Relaxed structures from a DFT study of Cl on O's site in amorphous In-Ga-Zn oxide (In:Ga:Zn = 2:1:2)

They can include metastable forms and reference structures, such as a clean host or a free molecule. Learned potentials proposed many of the starting structures, and made any amorphous part.

A periodic cell (ClGa14In28O90Zn28, charge +1), relaxed in r2SCAN:
161
Lattice="12.817 0 0 0 12.817 0 0 0 12.817" pbc="T T T"
Zn 6.254 0.769 0.002
O 2.223 5.928 0.145
Ga 3.26 7.474 0.126
Zn 8.373 7.874 0.115
Ga 0.649 12.749 0.124
In 3.532 1.772 0.221
O 2.27 8.971 0.305
O 5.802 8.987 0.411
Zn 10.637 10.961 0.623
O 7.002 11.829 0.597
O 8.813 9.616 0.732
O 7.593 6.218 0.807
O 2.342 3.342 0.94
O 11.917 9.457 0.937
O 11.895 12.469 0.969
O 2.102 0.499 1.132
O 12.259 2.816 1.171
Zn 10.999 7.769 1.217
O 4.097 11.153 1.27
O 9.129 1.386 1.392
O 5.264 1.781 1.421
Zn 11.065 4.413 1.402
Zn 5.866 7.306 1.439
Ga 5.824 10.549 1.381
O 12.11 6.111 1.486
Zn 11.128 1.257 1.594
Zn 3.029 5.082 1.775
O 3.924 7.116 1.867
Zn 8.188 12.437 2.002
Ga 1.041 2.986 2.12
Ga 2.821 11.994 2.209
O 9.716 11.247 2.461
O 9.671 7.793 2.619
Zn 0.005 9.724 2.618
Ga 5.591 2.984 2.731
Ga 8.832 9.554 2.673
O 6.998 10.185 2.749
O 1.208 11.231 2.715
O 4.476 4.456 2.844
In 8.174 5.704 2.823
O 9.904 4.24 2.941
O 7.265 3.726 2.954
O 1.347 4.688 3.079
In 0.34 6.459 3.273
O 6.473 7.074 3.309
Zn 3.067 8.327 3.34
In 8.787 2.292 3.359
O 10.759 1.316 3.532
O 1.08 8.327 3.454
O 7.689 0.456 3.656
O 1.324 2.039 3.683
O 4.283 9.697 3.938
In 10.803 12.092 4.013
O 3.035 12.589 3.972
In 4.919 5.894 4.253
O 11.705 10.156 4.27
O 5.356 2.227 4.421
In 6.312 9.113 4.361
Ga 1.228 11.927 4.417
Zn 10.223 7.531 4.494
Zn 12.343 1.75 4.567
O 8.655 9.195 4.58
In 3.395 1.727 4.781
O 8.938 6.064 4.802
O 11.818 6.058 4.784
O 3.302 6.981 4.817
Zn 1.161 3.899 4.871
In 10.332 4.454 5.038
O 12.586 12.75 5.121
Ga 7.517 12.299 5.205
O 8.776 2.933 5.446
Zn 6.725 3.235 5.503
O 12.19 3.385 5.484
In 3.913 11.094 5.472
O 6.3 5.201 5.617
O 6.177 11.014 5.561
O 9.363 11.965 5.551
O 1.767 10.737 5.678
O 2.716 3.386 5.772
Zn 7.589 6.749 5.947
In 0.132 9.42 5.876
In 9.992 9.991 5.984
O 6.235 8.101 6.153
O 11.032 8.153 6.203
O 3.814 0.298 6.409
O 7.318 0.616 6.651
O 0.989 7.745 6.719
In 3.087 7.566 6.816
In 12.188 6.423 6.917
O 3.817 9.618 7.133
O 11.672 10.722 7.107
In 9.057 1.569 7.185
O 11.092 1.558 7.169
O 10.724 4.773 7.181
Zn 12.091 12.647 7.199
O 5.973 3.087 7.316
In 5.462 1.067 7.496
Ga 11.958 3.204 7.469
O 0.625 4.518 7.54
O 3.908 5.774 7.487
In 5.91 9.688 7.501
In 2.72 4.064 7.729
In 5.918 5.159 7.713
Zn 2.534 0.653 7.895
O 7.862 6.231 7.876
Cl 8.443 10.123 7.946
O 0.698 0.587 8.203
O 5.667 11.663 8.337
O 3.502 2.274 8.469
In 9.245 4.816 8.62
O 8.572 2.948 8.697
O 2.773 7.827 9.022
In 2.81 9.966 9.014
Zn 11.534 10.054 8.988
O 12.359 6.474 9.114
O 6.158 8.335 9.084
Zn 7.423 11.88 9.187
O 8.858 0.283 9.27
O 2.845 12.076 9.307
O 11.944 3.408 9.379
In 8.213 7.824 9.381
O 10.274 8.62 9.413
O 0.718 9.866 9.35
Ga 0.377 4.825 9.536
O 5.901 1.212 9.588
Zn 0.926 7.876 9.603
O 2.251 4.905 9.741
O 5.38 4.963 9.693
Zn 3.837 6.282 9.848
O 11.556 11.864 9.774
In 4.848 2.99 9.941
Zn 7.756 1.825 9.992
In 0.782 12.282 10.006
O 9.193 5.998 10.294
In 4.812 12.135 10.265
Ga 10.151 12.681 10.561
In 11.018 7.213 10.669
O 4.026 10.169 10.777
O 6.722 11.075 10.817
In 5.648 8.838 11.071
O 7.807 8.687 11.269
In 12.064 2.7 11.428
O 0.105 7.733 11.45
O 0.59 1.09 11.478
O 10.382 1.475 11.479
O 0.209 4.566 11.495
O 4.381 7.202 11.517
O 3.799 3.211 11.614
Zn 2.298 4.35 11.747
O 7.442 2.007 11.864
O 9.569 11.521 11.858
O 4.535 0.274 12.017
O 1.225 11.261 11.96
Ga 7.99 10.605 12.103
Zn 8.884 5.442 12.223
Zn 0.528 9.411 12.387
Zn 3.111 10.587 12.449
O 10.141 6.977 12.518
Ga 9.075 2.25 12.591
O 9.914 3.895 12.656
Zn 0.336 6.189 12.658

A periodic cell (ClGa14In28O90Zn28, charge +1), relaxed in HSE06:
161
Lattice="12.817 0 0 0 12.817 0 0 0 12.817" pbc="T T T"
O 2.221 5.914 0.129
Ga 3.266 7.452 0.109
Zn 8.37 7.888 0.119
Ga 0.664 12.736 0.117
In 3.538 1.761 0.231
O 2.289 8.951 0.258
O 5.809 8.992 0.413
Zn 10.65 10.961 0.634
O 7.003 11.835 0.62
O 8.805 9.627 0.738
O 7.597 6.226 0.827
O 11.924 9.452 0.949
O 2.36 3.326 0.968
O 11.913 12.472 0.959
O 2.121 0.475 1.122
O 12.264 2.819 1.206
Zn 10.991 7.765 1.198
O 4.101 11.151 1.283
O 9.137 1.398 1.396
O 5.275 1.816 1.397
Zn 11.051 4.395 1.398
Zn 5.868 7.304 1.444
Ga 5.831 10.549 1.385
O 12.096 6.1 1.466
Zn 11.14 1.252 1.594
Zn 3.03 5.077 1.773
O 3.928 7.108 1.846
Zn 8.206 12.442 2.016
Ga 1.043 2.996 2.131
Ga 2.826 11.99 2.225
O 9.728 11.242 2.473
O 9.683 7.811 2.615
Zn 0.018 9.711 2.638
Ga 5.581 2.994 2.725
Ga 8.836 9.554 2.677
O 1.219 11.225 2.726
O 4.501 4.485 2.834
In 8.157 5.692 2.832
O 6.999 10.171 2.755
O 9.888 4.241 2.95
O 7.258 3.716 3.008
O 1.342 4.699 3.084
In 0.303 6.443 3.252
O 6.473 7.078 3.32
Zn 3.073 8.317 3.339
In 8.801 2.288 3.361
O 1.1 8.272 3.363
O 10.755 1.289 3.532
O 7.701 0.465 3.669
O 1.321 2.048 3.691
O 4.28 9.702 3.956
In 10.81 12.077 4.025
O 3.022 12.589 3.991
In 4.924 5.91 4.244
O 11.742 10.163 4.3
O 5.319 2.225 4.396
In 6.305 9.131 4.368
Ga 1.222 11.91 4.425
Zn 10.2 7.541 4.5
Zn 12.337 1.749 4.551
O 8.674 9.19 4.582
In 3.389 1.714 4.81
O 8.922 6.065 4.799
O 11.805 6.067 4.781
O 3.339 7.002 4.839
Zn 1.155 3.89 4.867
In 10.323 4.47 5.032
O 12.589 12.75 5.121
Ga 7.531 12.298 5.21
O 8.788 2.942 5.438
Zn 6.718 3.248 5.449
O 12.168 3.39 5.472
In 3.909 11.091 5.482
O 9.367 11.935 5.534
O 6.273 5.209 5.621
O 6.175 11.031 5.559
O 1.765 10.729 5.686
O 2.691 3.36 5.789
In 0.118 9.456 5.949
Zn 7.566 6.744 5.956
In 9.988 9.984 5.992
O 6.258 8.141 6.153
O 11.034 8.161 6.214
O 3.836 0.293 6.423
O 7.357 0.6 6.668
O 0.987 7.754 6.698
In 3.081 7.573 6.823
In 12.189 6.434 6.903
O 3.823 9.623 7.146
O 11.645 10.736 7.126
In 9.055 1.614 7.182
O 11.082 1.577 7.174
O 10.708 4.792 7.18
Zn 12.092 12.669 7.19
O 5.993 3.058 7.263
Ga 11.941 3.233 7.442
In 5.496 1.051 7.485
O 0.612 4.552 7.511
O 3.898 5.778 7.494
In 5.911 9.7 7.506
In 2.696 4.083 7.72
In 5.893 5.107 7.701
Zn 2.555 0.654 7.933
O 7.814 6.224 7.887
Cl 8.443 10.114 7.94
O 0.715 0.525 8.214
O 5.69 11.664 8.348
O 3.481 2.306 8.455
In 9.212 4.839 8.595
O 8.583 2.966 8.701
O 2.766 7.836 9.014
In 2.826 9.964 9.027
Zn 11.513 10.075 9.009
O 12.349 6.481 9.104
O 6.169 8.368 9.092
Zn 7.451 11.868 9.196
O 8.868 0.291 9.299
O 11.989 3.391 9.346
O 0.73 9.874 9.325
O 2.867 12.063 9.327
In 8.2 7.83 9.39
O 10.253 8.625 9.417
Ga 0.37 4.837 9.519
O 5.887 1.23 9.571
Zn 0.919 7.888 9.602
O 2.233 4.914 9.727
O 5.358 4.914 9.67
Zn 3.839 6.276 9.832
O 11.56 11.855 9.832
In 4.799 2.965 9.944
Zn 7.75 1.828 9.985
In 0.791 12.244 10.007
O 9.191 6.008 10.268
In 4.833 12.128 10.27
Ga 10.152 12.69 10.588
In 11.006 7.221 10.652
O 4.049 10.168 10.776
O 6.738 11.095 10.833
In 5.652 8.834 11.08
O 7.796 8.687 11.271
In 12.102 2.662 11.357
O 0.084 7.724 11.44
O 0.606 1.066 11.466
O 10.404 1.494 11.49
O 0.195 4.538 11.476
O 4.392 7.196 11.503
O 3.74 3.166 11.596
Zn 2.277 4.338 11.738
O 7.464 2.002 11.86
O 9.566 11.538 11.884
O 4.55 0.288 12.002
O 1.233 11.249 11.956
Ga 7.992 10.619 12.121
Zn 8.875 5.458 12.212
Zn 0.531 9.392 12.406
O 10.127 6.995 12.49
Zn 3.122 10.579 12.45
Ga 9.084 2.26 12.596
Zn 0.331 6.17 12.642
O 9.871 3.913 12.68
Zn 6.264 0.776 12.814

A periodic cell (ClGa14In28O90Zn28, charge -1), relaxed in r2SCAN:
161
Lattice="12.817 0 0 0 12.817 0 0 0 12.817" pbc="T T T"
Zn 6.222 0.889 0.032
Ga 3.222 7.507 0.129
Zn 8.244 7.987 0.135
In 3.513 1.804 0.163
O 2.172 5.982 0.164
O 2.315 9.052 0.196
Ga 0.791 12.761 0.171
O 5.991 8.967 0.408
O 8.786 9.726 0.591
Zn 10.806 11.092 0.617
O 6.994 11.932 0.638
O 11.915 9.496 0.795
O 2.256 3.352 0.863
O 7.569 6.278 0.983
O 12.019 12.583 0.972
O 2.26 0.47 1.143
O 12.137 2.901 1.093
Zn 10.893 7.863 1.178
O 9.157 1.524 1.35
Zn 10.892 4.514 1.328
O 4.21 11.133 1.28
O 5.22 1.866 1.401
Ga 5.918 10.525 1.37
O 11.948 6.188 1.535
Zn 5.883 7.209 1.457
Zn 11.129 1.27 1.67
Zn 2.918 5.147 1.825
O 3.979 7.161 1.811
Zn 8.313 12.618 1.91
Ga 0.927 3.152 2.064
Ga 2.966 11.992 2.267
Zn 0.21 9.619 2.371
O 9.75 11.362 2.377
O 9.539 8.019 2.589
Ga 8.851 9.737 2.608
O 1.371 11.159 2.553
Ga 5.532 3.033 2.75
O 4.43 4.523 2.833
O 7.033 10.153 2.815
In 8.152 5.666 2.897
O 1.239 8.115 2.892
O 7.231 3.717 2.962
O 9.926 4.196 3.01
O 1.28 4.791 2.973
Zn 3.088 8.337 3.234
In 8.784 2.314 3.375
In 0.108 6.532 3.415
O 6.403 7.073 3.423
O 7.592 0.504 3.539
O 10.629 1.09 3.561
O 1.157 2.095 3.562
O 4.205 9.786 3.877
O 12.161 10.39 4.038
O 3.008 12.575 4.01
In 4.871 5.84 4.347
In 6.102 9.06 4.3
Ga 0.899 11.576 4.289
In 10.599 11.813 4.262
Zn 12.304 1.551 4.423
O 5.207 2.255 4.4
Zn 10.033 7.945 4.512
O 9.284 9.801 4.685
In 3.249 1.693 4.768
O 9.09 6.152 4.755
O 3.431 7.191 4.845
Zn 0.886 3.868 4.875
O 12.335 5.294 4.966
O 11.877 7.753 4.976
In 10.383 4.357 5.105
Ga 7.323 12.454 5.111
O 12.521 12.652 5.224
O 8.754 2.934 5.455
In 3.763 11.111 5.479
O 6.114 11.08 5.505
Zn 6.599 3.051 5.622
O 6.338 5.114 5.612
O 1.683 10.568 5.622
O 12.028 2.917 5.684
O 2.506 3.33 5.704
O 9.164 12.324 5.777
In 12.734 9.401 5.92
Zn 7.677 6.612 5.991
O 6.652 8.259 6.093
O 7.066 0.97 6.373
O 3.755 0.278 6.453
In 3.021 7.639 6.838
In 9.199 10.363 6.797
In 12.306 6.258 6.863
In 9.028 1.434 7.048
O 0.909 7.843 7.007
O 3.928 9.653 7.145
O 11.392 10.612 7.135
O 10.723 4.616 7.231
O 3.823 5.751 7.242
Cl 10.009 7.725 7.2
Zn 12.031 12.579 7.202
O 5.549 3.077 7.355
In 6.067 9.796 7.407
In 5.395 0.971 7.561
O 10.972 1.371 7.612
Ga 11.917 3.019 7.573
In 2.666 4.052 7.647
O 0.599 4.482 7.572
In 5.793 5.131 7.687
Zn 2.494 0.62 7.928
O 7.711 6.017 7.921
O 0.683 0.384 8.214
O 5.915 11.703 8.375
O 3.199 2.295 8.592
O 8.357 2.799 8.56
In 9.176 4.625 8.578
O 2.828 7.855 9.024
O 6.373 8.533 9.018
Zn 7.821 11.277 9.032
O 12.339 6.474 9.09
In 2.9 9.971 9.075
Zn 11.464 10.115 9.127
O 8.791 0.106 9.328
In 8.254 7.653 9.345
O 2.971 12.059 9.338
O 12.085 3.31 9.441
Zn 0.887 7.9 9.406
O 0.741 9.917 9.375
O 5.769 1.246 9.612
Ga 0.362 4.836 9.558
O 2.231 4.95 9.747
O 5.228 5.01 9.653
O 10.074 8.913 9.827
Zn 7.677 1.641 9.928
In 4.702 3.027 9.852
Zn 3.734 6.278 9.947
O 11.578 11.878 9.946
O 9.445 5.898 10.13
In 0.838 12.244 10.051
In 5.001 12.093 10.269
Ga 10.186 0.031 10.564
In 11.027 7.264 10.664
O 4.213 10.155 10.786
O 7.021 10.75 10.788
In 5.769 8.69 11.072
O 7.477 7.426 11.264
O 10.384 1.698 11.392
O 0.133 7.727 11.396
O 0.734 1.104 11.516
In 12.205 2.695 11.509
O 0.182 4.635 11.53
O 4.332 7.223 11.527
O 3.829 3.285 11.627
O 7.461 1.943 11.807
Zn 2.279 4.396 11.784
O 4.572 0.226 12.016
Zn 8.659 5.677 12.05
O 1.313 11.288 11.954
O 9.634 11.908 12.062
Ga 8.1 10.968 12.223
Zn 0.574 9.422 12.252
Zn 3.227 10.651 12.43
Ga 9.051 2.393 12.54
O 10.052 7.078 12.479
O 9.6 4.117 12.72
Zn 0.273 6.251 12.745

A periodic cell (ClGa14In28O90Zn28, charge -1), relaxed in HSE06:
161
Lattice="12.817 0 0 0 12.817 0 0 0 12.817" pbc="T T T"
Zn 6.242 0.908 0.019
Ga 3.232 7.487 0.118
Zn 8.25 7.986 0.121
In 3.53 1.8 0.182
O 2.178 5.968 0.154
O 2.311 9.021 0.186
Ga 0.799 12.758 0.161
O 5.98 8.979 0.402
O 8.769 9.724 0.599
Zn 10.819 11.095 0.637
O 6.997 11.942 0.65
O 11.927 9.494 0.812
O 2.267 3.337 0.883
O 7.576 6.287 0.998
O 12.036 12.585 0.975
O 2.273 0.457 1.128
O 12.141 2.903 1.089
Zn 10.889 7.859 1.166
O 9.155 1.537 1.347
Zn 10.896 4.506 1.327
O 4.205 11.132 1.291
O 5.241 1.899 1.385
Ga 5.918 10.535 1.364
O 11.953 6.192 1.533
Zn 5.89 7.232 1.464
Zn 11.132 1.271 1.659
Zn 2.916 5.13 1.823
O 3.979 7.161 1.804
Zn 8.319 12.627 1.924
Ga 0.922 3.151 2.064
Ga 2.971 12.006 2.283
Zn 0.228 9.627 2.385
O 9.746 11.357 2.384
O 9.551 8.031 2.586
Ga 8.845 9.735 2.607
O 1.381 11.176 2.587
Ga 5.539 3.048 2.745
O 4.45 4.541 2.826
O 7.024 10.146 2.81
In 8.149 5.665 2.897
O 1.232 8.118 2.945
O 7.237 3.722 2.978
O 9.922 4.205 3.012
O 1.272 4.796 2.966
Zn 3.094 8.315 3.253
In 8.794 2.32 3.37
In 0.103 6.528 3.411
O 6.404 7.095 3.427
O 10.62 1.083 3.548
O 7.607 0.514 3.553
O 1.128 2.107 3.563
O 4.199 9.776 3.912
O 3.06 12.597 4.015
O 12.153 10.395 4.05
In 4.891 5.859 4.323
In 6.101 9.084 4.308
Ga 0.876 11.572 4.306
In 10.594 11.813 4.256
Zn 12.282 1.558 4.428
O 5.207 2.266 4.386
Zn 10.027 7.949 4.511
O 9.068 6.152 4.748
O 9.276 9.804 4.682
In 3.282 1.688 4.812
Zn 0.88 3.857 4.859
O 3.45 7.171 4.871
O 12.334 5.305 4.963
O 11.868 7.753 4.985
In 10.379 4.378 5.096
Ga 7.343 12.45 5.116
O 12.504 12.656 5.216
O 8.76 2.942 5.44
In 3.753 11.114 5.485
O 6.118 11.093 5.509
Zn 6.604 3.058 5.601
O 6.311 5.13 5.618
O 1.675 10.581 5.63
O 12 2.939 5.671
O 2.488 3.305 5.719
O 9.181 12.32 5.77
In 12.735 9.392 5.916
Zn 7.652 6.621 5.994
O 6.649 8.286 6.089
O 7.097 0.955 6.384
O 3.771 0.275 6.477
In 3.023 7.636 6.846
In 9.202 10.357 6.785
In 12.306 6.267 6.854
In 9.044 1.459 7.022
O 0.917 7.835 6.98
O 11.395 10.592 7.127
O 10.706 4.628 7.223
Cl 9.994 7.702 7.198
O 3.926 9.658 7.151
Zn 12.037 12.581 7.195
O 5.56 3.052 7.319
O 3.808 5.753 7.296
In 6.062 9.806 7.406
In 5.429 0.956 7.553
O 10.976 1.381 7.588
Ga 11.894 3.044 7.558
In 2.637 4.064 7.644
O 0.583 4.494 7.561
In 5.775 5.091 7.683
O 7.673 6.015 7.926
Zn 2.511 0.624 7.971
O 0.702 0.313 8.219
O 5.918 11.699 8.389
O 8.388 2.806 8.545
O 3.181 2.326 8.584
In 9.152 4.648 8.553
O 2.826 7.866 9.016
O 6.394 8.573 9.026
O 12.339 6.477 9.082
In 2.909 9.97 9.081
Zn 11.452 10.119 9.115
Zn 7.82 11.284 9.055
In 8.244 7.656 9.344
O 8.798 0.104 9.362
O 12.097 3.305 9.424
Zn 0.893 7.896 9.422
O 0.757 9.912 9.385
O 2.982 12.047 9.36
O 5.764 1.253 9.596
Ga 0.351 4.839 9.551
O 5.221 4.962 9.644
O 2.212 4.958 9.745
O 10.067 8.896 9.806
Zn 7.683 1.65 9.91
In 4.673 3.001 9.858
Zn 3.741 6.265 9.923
O 11.573 11.863 9.966
O 9.434 5.902 10.108
In 0.832 12.206 10.054
In 4.998 12.092 10.275
Ga 10.188 0.021 10.587
In 11.014 7.261 10.644
O 4.218 10.156 10.789
O 7.022 10.757 10.812
In 5.771 8.695 11.073
O 7.471 7.428 11.256
O 10.399 1.691 11.407
O 0.107 7.715 11.393
O 0.719 1.081 11.501
In 12.215 2.675 11.476
O 0.174 4.61 11.522
O 4.332 7.228 11.506
O 3.788 3.247 11.614
O 7.48 1.96 11.791
Zn 2.264 4.381 11.777
O 4.599 0.252 12.004
Zn 8.66 5.678 12.042
O 1.313 11.278 11.958
O 9.64 11.898 12.08
Ga 8.1 10.976 12.24
Zn 0.568 9.405 12.258
Zn 3.223 10.621 12.441
Ga 9.06 2.401 12.536
O 10.051 7.084 12.459
O 9.593 4.123 12.721
Zn 0.277 6.235 12.734
